Relaxed structures: amorphous Sn75W15Ga10 oxide

A learned potential made each cell by melting and quenching, and DFT then relaxed it at 0 K.

A cell of the glass, with its volume free (Ga4O69Sn24W5), relaxed in r2SCAN+rVV10:
102
Lattice="10.9526 0 0 0 10.9526 0 0 0 10.9526" pbc="T T T"
O 6.878 1.678 0.3
O 2.535 1.134 0.626
O 7.905 3.832 0.815
O 10.094 2.277 0.982
Sn 0.752 9.189 0.974
Sn 0.869 5.574 1.089
O 1.403 3.557 1.187
O 3.32 5.293 1.194
W 0.956 1.84 1.331
O 7.421 6.883 1.316
O 4.298 8.177 1.443
O 8.415 10.907 1.52
Sn 4.181 0.396 1.578
O 4.74 2.37 1.593
O 9.963 6.069 1.794
O 1.685 7.605 1.764
O 0.223 10.923 1.826
Sn 8.223 2.034 1.907
W 4.562 4.098 1.9
O 5.871 10.451 2.105
Sn 8.061 5.272 2.236
O 2.654 10.053 2.223
O 10.264 8.597 2.547
O 5.989 4.82 2.645
W 3.298 8.222 2.976
O 1.595 1.625 3.12
O 0.91 5.279 3.136
O 8.723 3.632 3.15
Sn 9.478 10.33 3.205
O 3.465 3.795 3.468
O 4.247 0.919 3.599
O 9.429 1.323 3.555
O 6.873 1.782 3.554
O 3.385 6.567 3.565
Sn 10.37 6.81 3.68
Ga 1.509 10.697 3.75
Sn 6.046 0.004 4.044
O 8.478 6.103 4.101
O 1.857 8.794 4.146
O 4.431 9.09 4.221
O 7.787 9.932 4.304
Sn 3.135 2.143 4.701
Sn 2.208 5.255 4.666
O 10.907 10.348 4.75
Sn 8.312 2.574 4.839
O 0.768 6.614 5.236
O 2.448 0.294 5.332
O 7.031 4.197 5.255
O 9.718 8.075 5.29
O 1.683 3.331 5.529
O 10.039 3.204 5.667
O 6.935 7.574 5.732
O 3.778 5.352 5.804
Ga 8.152 8.931 5.811
W 7.484 5.817 5.943
Sn 0.581 8.617 5.941
O 5.452 10.774 6.013
Sn 3.672 9.808 6.102
O 7.581 1.502 6.332
O 4.405 2.465 6.271
O 2.418 8.438 6.766
W 0.346 2.626 6.883
O 8.967 5.604 6.887
Sn 4.679 4.302 7.181
O 6.183 5.659 7.219
O 10.296 1.188 7.317
O 8.543 9.773 7.35
O 1.773 1.733 7.64
Sn 5.094 1.221 7.827
O 0.248 9.327 7.872
Sn 8.422 0.79 7.98
O 0.422 6.687 7.973
O 3.713 10.606 7.975
O 6.01 3.107 8.24
O 10.872 3.786 8.191
O 3.326 4.675 8.531
O 6.616 0.399 8.81
Sn 9.876 5.676 8.752
Ga 9.603 9.136 8.89
O 8.789 7.453 9.031
Sn 1.463 8.04 9.012
O 8.634 2.485 9.233
O 3.43 7.742 9.21
O 3.942 1.903 9.326
Sn 2.38 0.735 9.357
O 7.882 5.152 9.458
O 8.973 10.675 9.735
Sn 6.906 3.404 10.046
Ga 10.23 2.914 10.076
Sn 3.703 5.654 10.132
O 0.68 1.628 10.229
O 5.387 6.765 10.158
O 1.973 9.82 10.22
Sn 7.366 6.901 10.34
O 6.708 8.866 10.328
O 1.754 6.265 10.38
O 10.789 8.355 10.375
O 10.478 4.742 10.479
Sn 4.659 8.677 10.453
O 4.773 10.622 10.717
Sn 7.17 10.728 10.828
O 5.209 4.286 10.93

A cell of the glass, with its volume free (Ga4O69Sn24W5), relaxed in r2SCAN+rVV10:
102
Lattice="10.9414 0 0 0 10.9414 0 0 0 10.9414" pbc="T T T"
Sn 1.559 1.201 0.278
Sn 10.808 7.954 0.346
Ga 1.15 4.684 0.497
O 7.145 8.993 0.5
O 4.158 7.249 0.647
O 8.984 0.725 0.943
O 3.402 1.223 0.891
O 6.17 1.837 1.038
Sn 6.986 3.809 1.074
O 0.695 6.376 1.14
Sn 5.179 8.919 1.251
Sn 7.964 7.213 1.357
O 5.136 4.441 1.519
O 1.332 8.81 1.652
O 0.183 3.743 1.868
O 2.7 5.14 1.868
O 9.56 8.296 1.95
O 8.346 5.275 2.01
Sn 2.487 7.094 2.033
O 0.62 1.165 2.085
O 6.367 7.586 2.471
O 5.144 10.557 2.552
Sn 9.731 0.488 2.737
O 2.563 2.699 2.759
O 3.804 8.454 2.8
O 7.429 3.007 2.873
Sn 6.254 1.299 2.972
Sn 3.91 4.263 3.185
O 7.849 0.033 3.339
W 0.92 3.025 3.373
Ga 0.731 8.885 3.435
O 9.779 2.274 3.783
Sn 8.687 4.327 3.756
O 1.234 7.09 3.798
O 4.991 2.737 3.94
O 4.413 5.944 4.076
O 10.675 10.27 4.085
Ga 5.903 6.981 4.213
Sn 4.142 9.844 4.232
O 10.662 4.486 4.29
O 2.116 4.312 4.43
O 7.412 5.814 4.624
O 2.12 9.459 4.638
O 0.954 1.833 4.843
O 5.895 0.557 4.862
O 5.76 8.8 4.911
O 8.57 8.798 5.029
Ga 7.367 10.289 5.063
O 3.427 0.508 5.22
Sn 1.017 5.744 5.3
O 8.242 3.56 5.57
Sn 1.484 0.098 5.731
Sn 4.719 1.97 5.806
O 10.158 6.503 5.906
O 8.369 0.729 6.043
Sn 9.807 2.242 5.98
W 9.366 8.028 6.43
Sn 7.015 4.993 6.457
O 5.883 6.771 6.485
O 5.374 3.91 6.581
O 3.148 2.581 6.82
O 1.902 6.659 6.845
O 10.884 0.752 6.882
O 10.884 3.614 6.936
O 6.982 9.962 7.008
O 10.561 9.042 7.243
O 4.405 9.337 7.256
O 5.935 1.51 7.37
W 5.956 8.414 7.374
O 8.078 7.696 7.558
O 1.857 10.257 7.575
W 7.563 0.9 7.835
O 8.574 2.33 7.955
O 8.185 5.154 7.959
Sn 3.97 3.807 8.122
O 2.057 4.546 8.19
O 4.314 5.746 8.666
W 2.204 6.548 8.709
Sn 0.088 10.55 8.662
O 8.899 10.688 8.665
Sn 0.572 3.269 8.785
O 3.801 1.023 8.909
O 3.157 8.017 9.041
Sn 3.339 10.032 8.967
O 5.994 8.112 9.053
O 0.675 7.223 9.355
O 6.803 0.59 9.637
O 0.147 1.438 9.564
Sn 8.666 5.136 9.811
O 4.843 3.413 9.903
O 10.632 4.651 9.913
O 1.656 10.353 10.148
O 10.15 9.535 10.318
O 2.525 5.659 10.382
Sn 4.887 1.292 10.536
O 1.752 3.117 10.535
O 8.183 3.386 10.559
O 9.088 6.916 10.624
O 4.642 10.054 10.611
Sn 8.283 10.401 10.6
Sn 4.641 5.481 10.703
O 6.737 5.72 10.867

A cell of the glass, with its volume free (Ga4O68Sn25W4), relaxed in r2SCAN+rVV10:
101
Lattice="11.1263 0 0 0 11.1263 0 0 0 11.1263" pbc="T T T"
O 9.26 3.923 0.025
Sn 0.423 8.347 0.214
O 5.648 10.437 0.202
O 5.934 2.018 0.389
Sn 4.607 3.651 0.543
O 8.427 1.302 0.703
O 6.574 4.445 0.726
O 0.721 3.929 0.773
Sn 1.328 1.978 0.861
O 4.08 8.518 0.898
Sn 6.104 8.5 0.921
O 10.798 6.49 1.089
Sn 3.062 6.802 1.099
O 10.553 10.023 1.098
W 10.313 4.777 1.234
O 8.188 8.313 1.171
O 2.788 0.349 1.378
Sn 6.743 0.468 1.457
O 8.493 5.689 1.768
O 1.662 8.208 1.829
O 5.608 6.766 1.889
W 6.846 5.432 2.296
O 4.599 4.267 2.441
O 0.014 1.426 2.546
O 2.262 5.805 2.534
O 6.501 9.646 2.542
O 2.445 2.571 2.565
O 10.219 4.123 2.905
Ga 10.616 10.7 2.908
O 6.406 1.34 3.12
Sn 8.265 8.7 3.196
O 8.726 10.785 3.241
Sn 2.577 0.705 3.399
O 1.271 10.355 3.424
Sn 2.882 4.295 3.554
O 6.92 4.254 3.612
O 10.365 8.762 3.661
O 7.45 6.883 3.817
Sn 1.446 8.398 3.828
O 3.534 9.183 4.107
Sn 10.895 2.684 4.232
O 8.922 2.332 4.525
Sn 7.576 0.737 4.599
O 1.121 4.188 4.646
O 4.076 0.734 4.686
O 1.482 1.536 4.872
O 1.863 6.752 4.868
O 6.127 10.483 5.209
O 10.404 0.1 5.328
O 8.186 8.844 5.254
O 3.557 3.72 5.367
Sn 7.753 3.775 5.369
O 6.485 2.269 5.479
W 4.502 9.809 5.498
O 9.108 5.14 5.593
Ga 4.664 2.231 5.656
O 0.928 8.998 5.798
Sn 8.057 6.811 5.905
Sn 10.03 9.369 5.903
O 6.463 5.03 6.319
O 10.979 2.715 6.406
O 4.945 8.349 6.441
O 10.029 7.426 6.483
O 8.026 0.57 6.583
Sn 0.676 0.851 6.602
Sn 1.689 3.79 6.609
Sn 0.859 7.068 6.552
O 3.399 10.497 6.776
O 2.121 2.007 7.515
O 4.908 2.495 7.467
O 0.968 5.39 7.553
O 7.418 7.357 7.662
O 9.379 9.879 7.772
O 2.164 7.707 7.967
O 0.766 10.604 7.963
Sn 5.746 4.435 8.094
W 8.021 11 8.244
O 3.043 4.251 8.263
O 6.47 10.115 8.265
O 4.809 6.256 8.449
Sn 5.759 8.111 8.385
Sn 2.455 9.713 8.443
Sn 3.529 2.269 8.96
O 7.489 4.124 8.956
O 8.117 1.468 9.136
Sn 2.857 6.072 9.101
O 4.137 8.897 9.315
O 3.417 0.314 9.425
O 5.062 3.429 9.718
O 10.243 7.964 9.939
O 8.571 10.296 10.131
O 6.768 7.941 10.198
Ga 8.591 8.433 10.422
O 1.79 9.605 10.423
Sn 7.588 2.916 10.537
O 0.111 1.259 10.639
O 1.798 6.875 10.613
O 2.931 2.653 10.909
O 3.879 5.478 10.961
Ga 9.805 0.231 11.1
Sn 3.616 10.277 11.082

A cell of the glass, with its volume free (Ga4O69Sn24W5), relaxed in r2SCAN+rVV10:
102
Lattice="11.0027 0 0 0 11.0027 0 0 0 11.0027" pbc="T T T"
O 5.661 3.205 0.05
Sn 8.303 8.955 0.196
O 9.925 1.041 0.641
Sn 9.664 3.184 0.608
O 10.211 9.018 0.744
O 2.393 5.54 0.817
O 10.879 6.23 0.819
O 7.896 4.436 1.237
O 7.631 7.187 1.166
W 3.608 8.829 1.345
O 0.442 3.743 1.409
O 5.021 5.007 1.538
O 1.985 9.431 1.773
O 4.954 9.836 1.94
O 7.792 10.013 1.892
Sn 6.246 3.31 2.021
W 1.19 5.234 2.115
O 3.733 7.318 2.202
O 6.894 1.417 2.252
O 4.252 2.515 2.295
Sn 8.973 0.625 2.364
O 9.271 2.611 2.549
Sn 0.094 8.762 2.479
O 1.76 1.353 3.048
Ga 7.784 6.817 2.991
O 0.842 6.927 3.011
O 10.597 10.628 3.055
O 2.586 4.791 3.21
Sn 6.359 10.677 3.285
Sn 4.469 5.612 3.371
O 9.388 7.849 3.352
O 6.027 6.966 3.571
W 3.379 1.73 3.662
O 5.999 4.21 3.829
O 10.952 4.678 3.787
O 4.645 0.427 3.95
O 8.507 5.45 4.062
Ga 9.808 3.284 4.179
O 8.177 0.205 4.252
O 1.102 9.084 4.472
Sn 10.307 6.43 4.587
Sn 0.62 0.144 4.723
O 6.755 9.166 4.715
O 3.42 3.029 4.917
O 3.852 6.592 5.034
O 10.597 1.853 5.055
O 2.477 0.54 5.262
O 8.302 2.931 5.273
Ga 7.278 4.547 5.358
O 4.093 9.128 5.431
Sn 5.569 7.69 5.504
O 1.023 6.386 5.693
Sn 2.335 8.042 5.704
Sn 8.511 9.493 5.713
O 9.51 7.692 5.945
O 10.169 10.552 6.026
Ga 8.969 1.272 6.109
O 7.013 6.376 6.106
O 5.218 1.227 6.433
O 5.714 4.29 6.437
Sn 3.777 10.892 6.674
Sn 4.262 2.918 6.781
O 9.086 4.901 6.78
O 7.688 0.008 6.864
O 2.39 9.563 7.336
O 3.276 4.609 7.417
O 7.686 8.552 7.42
Sn 1.423 5.461 7.495
Sn 8.553 6.733 7.533
O 5.042 7.392 7.518
O 0.647 3.613 7.638
O 2.451 7.148 7.593
O 2.975 1.65 7.711
O 9.699 1.628 7.838
Sn 5.209 5.459 8.021
O 4.889 9.919 8.128
O 7.613 3.122 8.205
Sn 9.652 3.615 8.24
O 10.553 6.462 8.158
Sn 6.908 10.051 8.537
Sn 3.594 8.419 8.602
O 5.095 3.406 8.749
O 7.107 5.817 8.877
Sn 1.654 2.301 9.033
O 1.076 0.415 9.336
O 6.165 0.77 9.356
W 6.574 2.471 9.522
Sn 10.174 0.618 9.648
O 1.254 5.491 9.568
O 8.742 10.297 9.617
O 4.411 5.966 9.774
O 10.733 2.662 9.88
O 9.087 7.332 9.924
O 1.067 8.156 9.928
O 9.412 4.695 10.065
W 0.042 6.775 10.058
O 6.628 8.899 10.157
O 2.74 2.96 10.504
O 8.023 2.345 10.63
O 3.703 8.653 10.561
Sn 7.848 5.816 10.735
Sn 3.894 4.459 10.921
